Relaxed crystal structures

PrMgSn (Pnma), relaxed in r2SCAN:
{"group": "Pnma", "cell": {"a": 7.834, "b": 4.632, "c": 9.084}, "sites": [["Pr", "4c", 0.0197, 0.25, 0.678], ["Mg", "4c", 0.1526, 0.25, 0.0656], ["Sn", "4c", 0.2746, 0.25, 0.3832]]}

ZrCoSn (Pnma), relaxed in r2SCAN:
{"group": "Pnma", "cell": {"a": 6.845, "b": 4.379, "c": 7.415}, "sites": [["Zr", "4c", 0.0066, 0.25, 0.2289], ["Co", "4c", 0.3567, 0.25, 0.9294], ["Sn", "4c", 0.2385, 0.25, 0.5935]]}

ThCoSn (Pnma), relaxed in PBEsol:
{"group": "Pnma", "cell": {"a": 7.133, "b": 4.352, "c": 7.969}, "sites": [["Th", "4c", 0.0209, 0.25, 0.1805], ["Co", "4c", 0.2642, 0.25, 0.9012], ["Sn", "4c", 0.1566, 0.25, 0.5741]]}

LiLaSn (Pnma), relaxed in PBEsol:
{"group": "Pnma", "cell": {"a": 7.805, "b": 4.793, "c": 8.21}, "sites": [["La", "4c", -0.0002, 0.25, 0.7195], ["Li", "4c", 0.1791, 0.25, 0.0799], ["Sn", "4c", 0.2781, 0.25, 0.4101]]}

LaZnSn (P63/mmc), relaxed in PBEsol:
{"group": "P6_3/mmc", "cell": {"a": 4.488, "c": 8.703}, "sites": [["La", "2a", 0, 0, 0], ["Zn", "2c", "1/3", "2/3", 0.25], ["Sn", "2d", "1/3", "2/3", 0.75]]}

CeNiSn (Pnma), relaxed in PBEsol:
{"group": "Pnma", "cell": {"a": 7.344, "b": 4.527, "c": 7.343}, "sites": [["Ce", "4c", 0.0238, 0.25, 0.1908], ["Ni", "4c", 0.3036, 0.25, 0.9234], ["Sn", "4c", 0.1793, 0.25, 0.5942]]}
